Relaxed structures from a DFT study of H at the asymmetric 52.2° grain boundary (3 -4 0)/(2 -11 10) (Σ75) in bcc Mo

They can include metastable forms and reference structures, such as a clean host or a free molecule. Learned potentials proposed many of the starting structures, and made any amorphous part.

A form of the boundary (H4Mo294), relaxed in r2SCAN:
298
Lattice="9.4523 0 -0.0029 -3.1508 15.7539 0.0141 2.8541 -0.9694 31.3983" pbc="T T T"
Mo 0.03 5.671 0.305
Mo 3.177 5.676 0.301
Mo 6.327 5.67 0.297
Mo 1.613 3.464 0.607
Mo 4.761 3.463 0.608
Mo 7.913 3.462 0.613
Mo 0.012 1.251 0.931
Mo 3.17 1.25 0.93
Mo 6.311 1.251 0.932
Mo -1.594 14.808 1.27
Mo 1.554 14.809 1.285
Mo 4.701 14.808 1.274
Mo -0.043 12.623 1.595
Mo 3.103 12.613 1.602
Mo 6.256 12.619 1.59
Mo -1.62 10.404 1.892
Mo 1.536 10.403 1.913
Mo 4.684 10.409 1.906
Mo 0.005 8.179 2.204
Mo 3.152 8.183 2.218
Mo 6.288 8.18 2.204
Mo 1.619 5.977 2.528
Mo 4.764 5.989 2.524
Mo 7.92 5.981 2.518
Mo 0.061 3.793 2.802
Mo 3.21 3.801 2.796
Mo 6.361 3.803 2.799
Mo 1.618 1.562 3.091
Mo 4.767 1.563 3.112
Mo 7.905 1.55 3.114
Mo -0.043 15.104 3.526
Mo 3.094 15.107 3.529
Mo 6.252 15.109 3.495
Mo -1.656 12.946 3.8
Mo 1.491 12.973 3.839
Mo 4.641 12.966 3.814
Mo 3.067 10.724 4.096
Mo 6.212 10.746 4.072
Mo -0.084 10.754 4.065
Mo 7.846 8.478 4.348
Mo 1.605 8.455 4.41
Mo 4.702 8.49 4.424
Mo 0.087 6.243 4.792
Mo 3.232 6.276 4.779
Mo 6.391 6.262 4.76
Mo 1.715 4.094 5.025
Mo 4.86 4.122 5.002
Mo 8.016 4.096 5.009
Mo 0.13 1.879 5.168
Mo 3.276 1.893 5.181
Mo 6.404 1.893 5.199
Mo -1.739 15.41 5.732
Mo 4.508 15.377 5.86
Mo 1.379 15.391 6.02
Mo 2.905 13.24 6.114
Mo 6.099 13.323 6.102
Mo 1.394 11.021 6.209
Mo 4.55 11.102 6.214
Mo 7.668 11.079 6.219
Mo -0.235 13.264 6.155
Mo -0.09 8.78 6.343
Mo 6.266 8.76 6.469
Mo 3.18 8.755 6.638
Mo 4.915 6.564 7.043
Mo 8.078 6.578 7.048
Mo 8.209 1.914 7.223
Mo 3.454 4.3 7.221
Mo 6.621 4.365 7.237
Mo 1.974 1.907 7.274
Mo 5.12 2.178 7.333
Mo 0.287 4.181 7.254
Mo 1.789 6.398 7.257
Mo 1.14 8.859 8.409
Mo 7.889 9.522 8.442
Mo 5.26 10.222 8.472
Mo 2.675 11.092 8.46
Mo -0.013 11.735 8.513
Mo 6.816 12.437 8.516
Mo 4.224 13.269 8.5
Mo 1.518 13.963 8.596
Mo -1.127 14.733 8.608
Mo 5.708 15.448 8.735
H 5.426 7.081 8.88
Mo 6.192 0.356 8.962
H 8.09 6.442 8.951
Mo 3.483 1.073 9.226
Mo 0.72 1.977 9.412
Mo 7.572 2.772 9.453
Mo 4.954 3.435 9.565
Mo 2.309 4.155 9.555
Mo 9.17 4.968 9.666
Mo 6.505 5.645 9.727
Mo 3.906 6.33 9.752
Mo 1.419 7.024 10.135
Mo 8.297 7.824 10.261
Mo 5.647 8.52 10.303
Mo 3.087 9.285 10.437
Mo 0.468 10.079 10.606
Mo 7.29 10.785 10.655
Mo 4.667 11.522 10.693
Mo 2.038 12.28 10.766
Mo -0.617 13 10.819
Mo 6.213 13.733 10.878
Mo 3.578 14.456 10.98
Mo 0.918 15.149 11.115
Mo 1.41 0.134 11.249
Mo 8.21 0.869 11.356
Mo 5.583 1.599 11.474
Mo 2.936 2.334 11.608
Mo 9.753 3.099 11.723
Mo 7.124 3.833 11.803
Mo 4.491 4.569 11.881
Mo 1.895 5.28 12.018
Mo 8.723 6.02 12.158
Mo 6.114 6.748 12.226
Mo 3.515 7.494 12.349
Mo 0.912 8.242 12.509
Mo 7.741 8.988 12.604
Mo 5.145 9.717 12.69
Mo 2.544 10.466 12.796
Mo -0.097 11.219 12.898
Mo 6.722 11.956 12.978
Mo 4.102 12.679 13.06
Mo 1.464 13.408 13.158
Mo -1.179 14.144 13.255
Mo 5.632 14.865 13.356
Mo 6.144 -0.163 13.464
Mo 3.51 0.571 13.578
Mo 10.315 1.297 13.688
Mo 7.679 2.031 13.793
Mo 5.054 2.768 13.9
Mo 2.43 3.503 14.006
Mo 9.25 4.239 14.113
Mo 6.623 4.974 14.216
Mo 4.021 5.714 14.319
Mo 1.409 6.45 14.445
Mo 8.237 7.187 14.555
Mo 5.624 7.931 14.66
Mo 3.025 8.674 14.772
Mo 0.405 9.417 14.884
Mo 7.227 10.156 14.992
Mo 4.612 10.895 15.09
Mo 1.992 11.63 15.19
Mo -0.641 12.365 15.292
Mo 6.178 13.097 15.392
Mo 3.545 13.827 15.491
Mo 0.911 14.554 15.595
Mo 10.875 -0.472 15.697
Mo 8.235 0.257 15.805
Mo 5.601 0.984 15.909
Mo 2.968 1.714 16.008
Mo 9.787 2.446 16.108
Mo 7.154 3.18 16.21
Mo 4.534 3.916 16.31
Mo 1.919 4.654 16.408
Mo 8.741 5.393 16.516
Mo 6.121 6.137 16.628
Mo 3.522 6.879 16.74
Mo 0.909 7.623 16.845
Mo 7.737 8.361 16.955
Mo 5.125 9.097 17.081
Mo 2.523 9.837 17.184
Mo -0.104 10.572 17.287
Mo 6.716 11.308 17.394
Mo 4.092 12.043 17.5
Mo 1.467 12.78 17.607
Mo -1.169 13.513 17.712
Mo 5.636 14.24 17.822
Mo 3.002 14.974 17.936
Mo 3.514 -0.055 18.044
Mo 10.325 0.667 18.145
Mo 7.681 1.403 18.242
Mo 5.044 2.132 18.34
Mo 2.424 2.855 18.422
Mo 9.243 3.592 18.502
Mo 6.602 4.345 18.604
Mo 4.001 5.094 18.71
Mo 1.405 5.822 18.796
Mo 8.234 6.568 18.891
Mo 5.631 7.316 19.051
Mo 3.032 8.062 19.174
Mo 0.423 8.79 19.242
Mo 7.251 9.531 19.382
Mo 4.655 10.242 19.519
Mo 2.022 10.978 19.597
Mo -0.607 11.712 19.677
Mo 6.21 12.477 19.792
Mo 3.563 13.211 19.926
Mo 0.936 13.942 20.043
Mo 7.736 14.676 20.151
Mo 8.228 -0.339 20.285
Mo 5.568 0.355 20.42
Mo 2.933 1.078 20.522
Mo 9.763 1.81 20.581
Mo 7.108 2.531 20.634
Mo 4.479 3.289 20.707
Mo 1.856 4.025 20.745
Mo 8.678 4.731 20.794
Mo 6.059 5.526 20.963
Mo 3.499 6.29 21.097
Mo 0.849 6.987 21.139
Mo 7.727 7.786 21.265
Mo 5.24 8.48 21.648
Mo 2.641 9.166 21.673
Mo -0.024 9.842 21.734
Mo 6.837 10.656 21.845
Mo 4.192 11.375 21.835
Mo 1.574 12.038 21.947
Mo 8.426 12.834 21.988
Mo 5.663 13.737 22.174
H 1.056 8.369 22.449
Mo 2.954 14.455 22.438
H 3.72 7.73 22.52
Mo 3.438 -0.637 22.665
Mo 10.273 0.077 22.792
Mo 7.628 0.848 22.804
Mo 4.922 1.542 22.9
Mo 2.33 2.373 22.884
Mo 9.159 3.075 22.886
Mo 6.471 3.719 22.94
Mo 3.886 4.588 22.928
Mo 1.257 5.289 22.958
Mo 8.006 5.952 22.991
Mo 7.357 8.412 24.143
Mo 8.859 10.629 24.146
Mo 4.026 12.633 24.067
Mo 7.172 12.903 24.126
Mo 2.525 10.445 24.163
Mo 5.692 10.51 24.179
Mo 0.937 12.897 24.177
Mo 1.068 8.232 24.352
Mo 4.231 8.246 24.357
Mo 5.966 6.055 24.762
Mo 2.88 6.05 24.931
Mo 9.236 6.031 25.057
Mo 9.381 1.547 25.245
Mo 1.478 3.731 25.181
Mo 4.596 3.708 25.186
Mo 7.752 3.79 25.191
Mo 3.047 1.488 25.297
Mo 6.241 1.571 25.286
Mo 7.767 -0.58 25.38
Mo 4.638 -0.566 25.54
Mo 10.885 -0.599 25.668
Mo 2.742 12.918 26.201
Mo 5.87 12.918 26.219
Mo 9.016 12.932 26.231
Mo 1.13 10.715 26.391
Mo 4.286 10.689 26.398
Mo 7.431 10.716 26.375
Mo 2.755 8.549 26.64
Mo 5.914 8.535 26.621
Mo 9.059 8.568 26.608
Mo 4.444 6.32 26.976
Mo 7.541 6.356 26.99
Mo 1.3 6.333 27.052
Mo 2.934 4.064 27.328
Mo 6.079 4.087 27.304
Mo 9.23 4.057 27.335
Mo 4.504 1.845 27.586
Mo 7.655 1.837 27.561
Mo 10.802 1.865 27.6
Mo 2.894 -0.298 27.905
Mo 6.052 -0.296 27.871
Mo 9.189 -0.293 27.874
Mo 4.379 13.247 28.288
Mo 7.528 13.248 28.308
Mo 1.241 13.26 28.286
Mo 2.785 11.008 28.601
Mo 5.936 11.01 28.604
Mo 9.085 11.018 28.598
Mo 1.226 8.829 28.882
Mo 4.382 8.821 28.876
Mo 7.527 8.834 28.872
Mo 2.858 6.631 29.196
Mo 5.994 6.627 29.182
Mo 9.141 6.632 29.196
Mo 4.462 4.401 29.494
Mo 7.61 4.407 29.487
Mo 10.766 4.406 29.508
Mo 2.89 2.191 29.81
Mo 6.043 2.197 29.798
Mo 9.189 2.188 29.805
Mo 4.445 0.002 30.126
Mo 7.592 0.001 30.115
Mo 10.74 0.003 30.13
Mo 2.835 13.559 30.468
Mo 5.976 13.56 30.47
Mo 9.134 13.56 30.469
Mo 1.233 11.349 30.787
Mo 4.385 11.347 30.792
Mo 7.533 11.347 30.793
Mo 2.819 9.14 31.103
Mo 5.969 9.135 31.099
Mo 9.116 9.14 31.095
Mo 1.279 6.908 31.398
Mo 4.43 6.907 31.401
Mo 7.571 6.935 31.397

A form of the boundary (H4Mo294), relaxed in r2SCAN:
298
Lattice="9.4523 0 -0.0047 -3.1508 15.7539 -0.0039 2.7977 -1.0884 31.375" pbc="T T T"
Mo -1.575 7.877 -0.004
Mo 1.575 7.876 -0.003
Mo 4.727 7.878 -0.005
Mo 0.031 5.67 0.302
Mo 3.18 5.675 0.294
Mo 6.329 5.67 0.295
Mo 1.615 3.465 0.602
Mo 4.764 3.464 0.604
Mo 7.915 3.462 0.61
Mo 0.013 1.251 0.925
Mo 3.171 1.251 0.922
Mo 6.312 1.251 0.924
Mo -1.594 14.808 1.259
Mo 1.553 14.809 1.275
Mo 4.7 14.808 1.265
Mo -0.044 12.622 1.58
Mo 3.102 12.615 1.591
Mo 6.254 12.62 1.576
Mo -1.622 10.403 1.878
Mo 1.536 10.405 1.899
Mo 4.682 10.408 1.892
Mo 0.004 8.18 2.191
Mo 3.15 8.18 2.21
Mo 6.286 8.178 2.195
Mo 1.618 5.974 2.527
Mo 4.766 5.988 2.519
Mo 7.921 5.979 2.516
Mo 0.061 3.795 2.799
Mo 3.214 3.804 2.793
Mo 6.364 3.803 2.796
Mo 1.62 1.563 3.081
Mo 4.77 1.563 3.104
Mo 7.907 1.553 3.108
Mo -0.042 15.104 3.512
Mo 3.092 15.107 3.522
Mo 6.252 15.105 3.486
Mo -1.659 12.946 3.785
Mo 1.487 12.973 3.828
Mo 4.639 12.961 3.803
Mo -0.088 10.755 4.047
Mo 3.063 10.725 4.082
Mo 6.207 10.75 4.056
Mo 7.846 8.471 4.328
Mo 1.605 8.458 4.392
Mo 4.699 8.488 4.404
Mo 0.097 6.241 4.793
Mo 3.243 6.268 4.778
Mo 6.401 6.251 4.772
Mo 1.719 4.091 5.023
Mo 4.869 4.121 5.005
Mo 8.021 4.107 5.024
Mo 0.135 1.876 5.157
Mo 3.28 1.889 5.17
Mo 6.411 1.892 5.192
Mo -1.738 15.405 5.72
Mo 4.502 15.368 5.848
Mo 1.375 15.384 6.03
Mo 2.9 13.229 6.109
Mo -0.241 13.254 6.129
Mo 6.102 13.318 6.102
Mo 1.384 11.019 6.197
Mo 4.55 11.107 6.209
Mo 7.671 11.071 6.195
Mo -0.108 8.782 6.306
Mo 6.248 8.765 6.42
Mo 3.159 8.767 6.591
Mo 4.962 6.564 7.114
Mo 8.216 1.886 7.21
Mo 0.291 4.163 7.249
Mo 3.47 4.263 7.218
Mo 1.793 6.378 7.229
Mo 8.102 6.556 7.21
Mo 1.98 1.886 7.261
Mo 5.12 2.15 7.322
Mo 6.644 4.366 7.279
H 3.399 7.275 8
Mo 1.063 8.8 8.39
Mo 7.824 9.445 8.428
Mo 5.201 10.136 8.455
Mo 2.634 11.022 8.455
Mo -0.065 11.659 8.492
Mo 6.767 12.365 8.499
Mo 4.186 13.2 8.495
Mo 1.48 13.889 8.583
Mo -1.162 14.665 8.583
H 7.052 7.411 8.701
Mo 5.672 15.383 8.724
Mo 6.162 0.29 8.93
Mo 3.469 0.998 9.203
Mo 0.708 1.9 9.392
Mo 7.552 2.698 9.446
Mo 2.283 4.09 9.537
Mo 4.935 3.364 9.557
Mo 9.132 4.899 9.655
Mo 6.503 5.603 9.708
Mo 3.932 6.274 9.749
Mo 1.374 6.955 10.108
Mo 8.25 7.706 10.218
Mo 5.601 8.427 10.273
Mo 3.042 9.207 10.422
Mo 0.423 9.999 10.588
Mo 7.248 10.706 10.638
Mo 4.628 11.445 10.677
Mo 1.997 12.204 10.749
Mo -0.655 12.923 10.798
Mo 6.178 13.658 10.859
Mo 3.545 14.382 10.962
Mo 0.889 15.075 11.092
Mo 1.385 0.058 11.229
Mo 8.183 0.792 11.336
Mo 5.555 1.522 11.454
Mo 2.91 2.26 11.588
Mo 9.73 3.021 11.705
Mo 7.102 3.755 11.79
Mo 4.468 4.494 11.863
Mo 1.867 5.206 11.997
Mo 8.693 5.94 12.128
Mo 6.082 6.672 12.207
Mo 3.482 7.416 12.328
Mo 0.871 8.161 12.482
Mo 7.704 8.905 12.58
Mo 5.108 9.636 12.667
Mo 2.507 10.386 12.772
Mo -0.133 11.14 12.879
Mo 6.686 11.877 12.958
Mo 4.066 12.602 13.04
Mo 1.43 13.329 13.137
Mo -1.212 14.067 13.234
Mo 5.602 14.789 13.336
Mo 6.113 -0.241 13.444
Mo 3.482 0.492 13.558
Mo 10.287 1.221 13.666
Mo 7.651 1.954 13.773
Mo 5.026 2.69 13.882
Mo 2.405 3.426 13.986
Mo 9.224 4.163 14.095
Mo 6.597 4.898 14.199
Mo 3.991 5.636 14.301
Mo 1.378 6.371 14.424
Mo 8.206 7.109 14.534
Mo 5.591 7.853 14.639
Mo 2.99 8.594 14.749
Mo 0.369 9.338 14.861
Mo 7.192 10.077 14.967
Mo 4.577 10.816 15.066
Mo 1.956 11.551 15.169
Mo -0.675 12.286 15.27
Mo 6.145 13.017 15.369
Mo 3.512 13.748 15.469
Mo 0.878 14.476 15.573
Mo 7.693 15.204 15.679
Mo 8.221 0.189 15.793
Mo 5.587 0.917 15.897
Mo 2.954 1.648 15.998
Mo 9.774 2.38 16.097
Mo 7.143 3.114 16.197
Mo 4.523 3.85 16.301
Mo 1.907 4.589 16.4
Mo 8.73 5.328 16.505
Mo 6.109 6.071 16.618
Mo 3.508 6.813 16.728
Mo 0.893 7.556 16.832
Mo 7.721 8.294 16.942
Mo 5.109 9.03 17.066
Mo 2.502 9.767 17.168
Mo -0.125 10.503 17.272
Mo 6.694 11.239 17.38
Mo 4.073 11.976 17.484
Mo 1.448 12.712 17.593
Mo -1.188 13.444 17.7
Mo 5.618 14.173 17.809
Mo 2.986 14.906 17.923
Mo 3.497 -0.123 18.031
Mo 10.311 0.598 18.133
Mo 7.67 1.337 18.229
Mo 5.033 2.064 18.327
Mo 2.413 2.789 18.408
Mo 9.232 3.525 18.488
Mo 6.592 4.28 18.594
Mo 3.991 5.03 18.699
Mo 1.395 5.76 18.787
Mo 8.228 6.505 18.884
Mo 5.617 7.25 19.038
Mo 3.017 7.994 19.159
Mo 0.406 8.725 19.239
Mo 7.232 9.459 19.369
Mo 4.632 10.171 19.504
Mo 1.998 10.911 19.576
Mo -0.631 11.644 19.662
Mo 6.189 12.406 19.778
Mo 3.544 13.143 19.912
Mo 0.916 13.873 20.03
Mo 7.715 14.608 20.138
Mo 8.211 -0.409 20.275
Mo 5.554 0.283 20.404
Mo 2.921 1.008 20.507
Mo 9.755 1.743 20.568
Mo 7.102 2.461 20.617
Mo 4.471 3.22 20.689
Mo 1.851 3.96 20.728
Mo 8.677 4.667 20.779
Mo 6.057 5.459 20.945
Mo 3.498 6.239 21.094
Mo 0.849 6.959 21.149
Mo 7.725 7.711 21.259
Mo 5.167 8.391 21.618
Mo 2.597 9.063 21.658
Mo -0.033 9.766 21.711
Mo 6.816 10.576 21.829
Mo 4.164 11.301 21.809
Mo 1.547 11.967 21.92
Mo 8.392 12.765 21.974
Mo 5.63 13.667 22.163
Mo 2.938 14.375 22.437
Mo 3.427 -0.718 22.642
H 2.048 7.255 22.665
Mo 10.261 0 22.783
Mo 7.62 0.777 22.784
Mo 4.913 1.466 22.872
Mo 2.332 2.3 22.867
Mo 9.164 3.006 22.874
Mo 6.465 3.643 22.911
Mo 3.898 4.53 22.911
Mo 1.275 5.221 22.938
Mo 8.036 5.865 22.977
H 5.7 7.391 23.366
Mo 3.979 12.516 24.044
Mo 7.306 8.287 24.138
Mo 2.455 10.3 24.087
Mo 5.629 10.402 24.149
Mo 8.808 10.503 24.118
Mo 7.119 12.779 24.105
Mo 0.997 8.109 24.156
Mo 0.883 12.78 24.156
Mo 4.137 8.101 24.252
Mo 5.94 5.898 24.776
Mo 2.851 5.901 24.947
Mo 9.208 5.883 25.06
Mo 9.34 1.412 25.238
Mo 1.428 3.594 25.171
Mo 4.549 3.558 25.158
Mo 7.716 3.647 25.169
Mo 7.724 -0.718 25.337
Mo 2.997 1.348 25.264
Mo 6.199 1.437 25.257
Mo 4.598 -0.703 25.519
Mo 10.837 -0.739 25.647
Mo 2.689 12.773 26.175
Mo 5.819 12.777 26.197
Mo 8.964 12.79 26.209
Mo 1.079 10.559 26.342
Mo 7.381 10.575 26.344
Mo 4.23 10.544 26.362
Mo 2.698 8.415 26.594
Mo 5.856 8.397 26.589
Mo 9.003 8.424 26.573
Mo 1.253 6.195 27.039
Mo 4.4 6.177 26.962
Mo 7.494 6.207 26.974
Mo 2.892 3.915 27.31
Mo 6.036 3.94 27.284
Mo 9.187 3.911 27.32
Mo 7.612 1.693 27.539
Mo 4.461 1.704 27.563
Mo 10.759 1.719 27.581
Mo 6.007 -0.442 27.845
Mo 2.847 -0.44 27.88
Mo 9.142 -0.439 27.854
Mo 1.192 13.113 28.259
Mo 4.329 13.102 28.263
Mo 7.479 13.102 28.286
Mo 2.735 10.863 28.57
Mo 5.886 10.862 28.574
Mo 9.038 10.871 28.567
Mo 1.178 8.687 28.85
Mo 4.333 8.677 28.848
Mo 7.482 8.691 28.839
Mo 2.813 6.488 29.171
Mo 5.949 6.486 29.157
Mo 9.096 6.486 29.175
Mo 4.417 4.257 29.475
Mo 7.563 4.26 29.468
Mo 10.721 4.262 29.489
Mo 2.845 2.045 29.79
Mo 9.143 2.043 29.787
Mo 5.997 2.051 29.776
Mo 4.399 -0.143 30.101
Mo 7.547 -0.144 30.092
Mo 10.694 -0.143 30.107
Mo 2.787 13.415 30.442
Mo 5.928 13.414 30.445
Mo 9.086 13.415 30.442
Mo 1.185 11.204 30.756
Mo 4.336 11.202 30.762
Mo 7.485 11.2 30.764
Mo 2.771 8.995 31.071
Mo 5.919 8.99 31.072
Mo 9.068 8.995 31.065

A form of the boundary (H4Mo294), relaxed in r2SCAN:
298
Lattice="9.4523 0 -0.0057 -3.1508 15.7539 -0.0024 2.826 -1.0672 31.3761" pbc="T T T"
Mo -1.575 7.877 0
Mo 1.575 7.876 0.006
Mo 0.031 5.67 0.308
Mo 3.18 5.675 0.302
Mo 6.329 5.669 0.302
Mo 1.614 3.465 0.61
Mo 4.763 3.463 0.612
Mo 7.913 3.462 0.618
Mo 0.013 1.251 0.934
Mo 3.171 1.251 0.93
Mo 6.312 1.251 0.934
Mo -1.594 14.809 1.268
Mo 1.553 14.81 1.284
Mo 4.701 14.809 1.274
Mo -0.043 12.623 1.59
Mo 3.103 12.615 1.601
Mo 6.255 12.622 1.586
Mo -1.62 10.403 1.888
Mo 1.537 10.404 1.909
Mo 4.683 10.409 1.901
Mo 0.004 8.18 2.199
Mo 3.151 8.179 2.218
Mo 6.287 8.178 2.203
Mo 1.616 5.975 2.534
Mo 4.764 5.989 2.526
Mo 7.919 5.981 2.525
Mo 0.06 3.793 2.806
Mo 3.213 3.803 2.798
Mo 6.363 3.802 2.805
Mo 1.62 1.564 3.09
Mo 4.769 1.563 3.114
Mo 7.905 1.553 3.118
Mo -0.042 15.106 3.523
Mo 3.094 15.109 3.53
Mo 6.253 15.107 3.496
Mo -1.657 12.947 3.794
Mo 1.489 12.974 3.836
Mo 4.641 12.963 3.811
Mo 3.064 10.724 4.092
Mo -0.086 10.754 4.057
Mo 6.208 10.75 4.064
Mo 7.847 8.472 4.342
Mo 1.607 8.455 4.406
Mo 4.698 8.486 4.413
Mo 0.094 6.243 4.795
Mo 3.242 6.27 4.786
Mo 6.401 6.253 4.773
Mo 1.715 4.094 5.028
Mo 4.865 4.124 5.009
Mo 8.017 4.108 5.028
Mo 0.132 1.878 5.167
Mo 3.28 1.893 5.18
Mo 6.407 1.894 5.204
Mo -1.736 15.408 5.73
Mo 4.506 15.369 5.858
Mo 1.38 15.387 6.029
Mo 2.903 13.233 6.116
Mo -0.237 13.256 6.141
Mo 6.105 13.319 6.107
Mo 1.389 11.018 6.204
Mo 4.551 11.108 6.212
Mo 7.673 11.07 6.205
Mo -0.1 8.784 6.322
Mo 6.253 8.765 6.423
Mo 3.158 8.751 6.61
Mo 4.926 6.553 7.11
Mo 8.212 1.895 7.22
Mo 3.465 4.297 7.226
Mo 1.781 6.379 7.237
Mo 8.091 6.562 7.198
Mo 1.982 1.897 7.271
Mo 5.118 2.171 7.334
Mo 0.29 4.17 7.255
Mo 6.641 4.377 7.281
Mo 1.094 8.803 8.395
Mo 7.833 9.45 8.436
Mo 5.216 10.161 8.46
Mo 2.649 11.035 8.46
Mo -0.051 11.667 8.499
Mo 6.777 12.371 8.506
Mo 4.197 13.213 8.5
Mo 1.49 13.903 8.59
Mo -1.152 14.674 8.594
H 7.111 7.424 8.682
H 4.561 7.796 8.674
Mo 5.682 15.393 8.73
Mo 6.169 0.303 8.937
Mo 3.475 1.008 9.21
Mo 0.714 1.909 9.4
Mo 7.56 2.711 9.453
Mo 2.291 4.096 9.545
Mo 4.938 3.386 9.569
Mo 9.148 4.908 9.665
Mo 6.536 5.602 9.73
Mo 3.944 6.297 9.735
Mo 1.394 6.96 10.11
Mo 8.267 7.717 10.231
Mo 5.612 8.441 10.296
Mo 3.044 9.228 10.438
Mo 0.432 10.008 10.593
Mo 7.263 10.717 10.647
Mo 4.64 11.46 10.687
Mo 2.008 12.216 10.757
Mo -0.645 12.934 10.805
Mo 6.189 13.669 10.867
Mo 3.555 14.395 10.969
Mo 0.899 15.086 11.1
Mo 1.394 0.069 11.237
Mo 8.192 0.804 11.345
Mo 5.566 1.534 11.462
Mo 2.921 2.27 11.596
Mo 9.74 3.033 11.714
Mo 7.111 3.767 11.799
Mo 4.481 4.503 11.876
Mo 1.885 5.217 12.003
Mo 8.708 5.952 12.141
Mo 6.097 6.682 12.219
Mo 3.494 7.426 12.342
Mo 0.885 8.169 12.491
Mo 7.718 8.917 12.59
Mo 5.121 9.649 12.678
Mo 2.519 10.398 12.782
Mo -0.12 11.15 12.887
Mo 6.698 11.888 12.967
Mo 4.078 12.613 13.048
Mo 1.441 13.341 13.145
Mo -1.2 14.078 13.243
Mo 5.614 14.8 13.344
Mo 6.125 -0.23 13.453
Mo 3.493 0.504 13.566
Mo 10.299 1.232 13.675
Mo 7.663 1.964 13.783
Mo 5.038 2.702 13.889
Mo 2.415 3.439 13.995
Mo 9.237 4.174 14.103
Mo 6.61 4.909 14.209
Mo 4.005 5.646 14.31
Mo 1.391 6.382 14.434
Mo 8.219 7.121 14.545
Mo 5.605 7.865 14.649
Mo 3.003 8.606 14.758
Mo 0.382 9.349 14.869
Mo 7.206 10.089 14.977
Mo 4.589 10.828 15.076
Mo 1.969 11.564 15.179
Mo -0.663 12.298 15.278
Mo 6.157 13.03 15.379
Mo 3.524 13.761 15.478
Mo 0.89 14.488 15.583
Mo 7.705 15.216 15.681
Mo 8.237 0.199 15.785
Mo 5.604 0.926 15.89
Mo 2.97 1.657 15.989
Mo 9.791 2.389 16.09
Mo 7.159 3.123 16.189
Mo 4.538 3.859 16.292
Mo 1.922 4.598 16.392
Mo 8.745 5.337 16.499
Mo 6.125 6.08 16.61
Mo 3.523 6.822 16.72
Mo 0.909 7.566 16.823
Mo 7.737 8.304 16.935
Mo 5.123 9.04 17.059
Mo 2.517 9.777 17.16
Mo -0.11 10.513 17.265
Mo 6.712 11.248 17.373
Mo 4.09 11.985 17.479
Mo 1.465 12.722 17.585
Mo -1.172 13.454 17.693
Mo 5.634 14.183 17.802
Mo 3.003 14.916 17.915
Mo 3.514 -0.113 18.024
Mo 10.328 0.609 18.125
Mo 7.687 1.346 18.223
Mo 5.05 2.074 18.32
Mo 2.429 2.798 18.401
Mo 9.247 3.536 18.481
Mo 6.609 4.289 18.586
Mo 4.006 5.038 18.69
Mo 1.409 5.769 18.778
Mo 8.242 6.517 18.877
Mo 5.634 7.26 19.026
Mo 3.031 8.005 19.149
Mo 0.419 8.735 19.227
Mo 7.243 9.469 19.365
Mo 4.646 10.184 19.492
Mo 2.016 10.92 19.569
Mo -0.613 11.654 19.654
Mo 6.207 12.417 19.772
Mo 3.562 13.152 19.907
Mo 0.935 13.882 20.023
Mo 7.733 14.617 20.131
Mo 8.228 -0.4 20.268
Mo 5.572 0.292 20.399
Mo 2.939 1.018 20.501
Mo 9.772 1.753 20.564
Mo 7.119 2.47 20.611
Mo 4.487 3.227 20.681
Mo 1.865 3.969 20.721
Mo 8.695 4.679 20.776
Mo 6.083 5.459 20.93
Mo 3.516 6.246 21.072
Mo 0.86 6.969 21.137
Mo 7.733 7.726 21.258
Mo 5.183 8.39 21.633
Mo 2.591 9.085 21.638
Mo -0.02 9.779 21.703
Mo 6.836 10.59 21.823
Mo 4.189 11.301 21.799
Mo 1.567 11.975 21.915
Mo 8.414 12.777 21.968
Mo 5.653 13.678 22.158
Mo 2.959 14.384 22.431
Mo 3.446 -0.707 22.638
H 4.567 6.891 22.695
H 2.016 7.262 22.686
Mo 10.279 0.012 22.775
Mo 7.638 0.784 22.779
Mo 4.931 1.474 22.868
Mo 2.351 2.316 22.862
Mo 9.178 3.02 22.869
Mo 6.479 3.652 22.908
Mo 3.912 4.526 22.908
Mo 1.294 5.237 22.932
Mo 8.034 5.883 22.973
Mo 4.01 12.516 24.035
Mo 7.347 8.307 24.132
Mo 2.486 10.31 24.087
Mo 5.662 10.389 24.142
Mo 8.837 10.517 24.113
Mo 0.915 12.792 24.148
Mo 7.145 12.789 24.097
Mo 1.036 8.124 24.17
Mo 4.201 8.133 24.258
Mo 5.969 5.935 24.758
Mo 2.875 5.922 24.945
Mo 9.228 5.903 25.046
Mo 9.365 1.431 25.228
Mo 1.454 3.617 25.163
Mo 4.577 3.579 25.157
Mo 7.738 3.668 25.164
Mo 7.748 -0.7 25.339
Mo 3.023 1.368 25.261
Mo 6.225 1.454 25.253
Mo 4.622 -0.682 25.51
Mo 10.864 -0.722 25.638
Mo 2.72 12.793 26.164
Mo 5.848 12.794 26.188
Mo 8.995 12.809 26.201
Mo 1.11 10.579 26.34
Mo 7.413 10.593 26.34
Mo 4.262 10.562 26.359
Mo 2.726 8.433 26.595
Mo 5.885 8.417 26.583
Mo 9.034 8.443 26.574
Mo 1.281 6.215 27.026
Mo 4.43 6.201 26.955
Mo 7.52 6.232 26.962
Mo 2.919 3.937 27.304
Mo 9.214 3.932 27.311
Mo 6.063 3.963 27.276
Mo 7.639 1.713 27.532
Mo 4.487 1.724 27.557
Mo 10.784 1.74 27.574
Mo 6.034 -0.422 27.838
Mo 9.169 -0.419 27.845
Mo 2.874 -0.42 27.872
Mo 1.222 13.134 28.25
Mo 4.359 13.124 28.254
Mo 7.508 13.123 28.278
Mo 2.764 10.884 28.563
Mo 5.915 10.884 28.57
Mo 9.068 10.893 28.562
Mo 1.209 8.706 28.843
Mo 4.363 8.698 28.842
Mo 7.511 8.712 28.834
Mo 2.84 6.509 29.165
Mo 5.977 6.507 29.151
Mo 9.123 6.507 29.169
Mo 4.445 4.278 29.467
Mo 7.591 4.282 29.46
Mo 10.748 4.284 29.48
Mo 2.873 2.065 29.782
Mo 6.025 2.072 29.767
Mo 9.171 2.064 29.778
Mo 4.427 -0.123 30.094
Mo 7.574 -0.123 30.084
Mo 10.721 -0.122 30.1
Mo 2.816 13.435 30.435
Mo 5.957 13.436 30.438
Mo 9.114 13.436 30.434
Mo 1.214 11.225 30.75
Mo 4.365 11.223 30.756
Mo 7.514 11.222 30.758
Mo 2.799 9.018 31.066
Mo 5.948 9.012 31.066
Mo 9.096 9.017 31.06
Mo 7.553 6.811 31.362
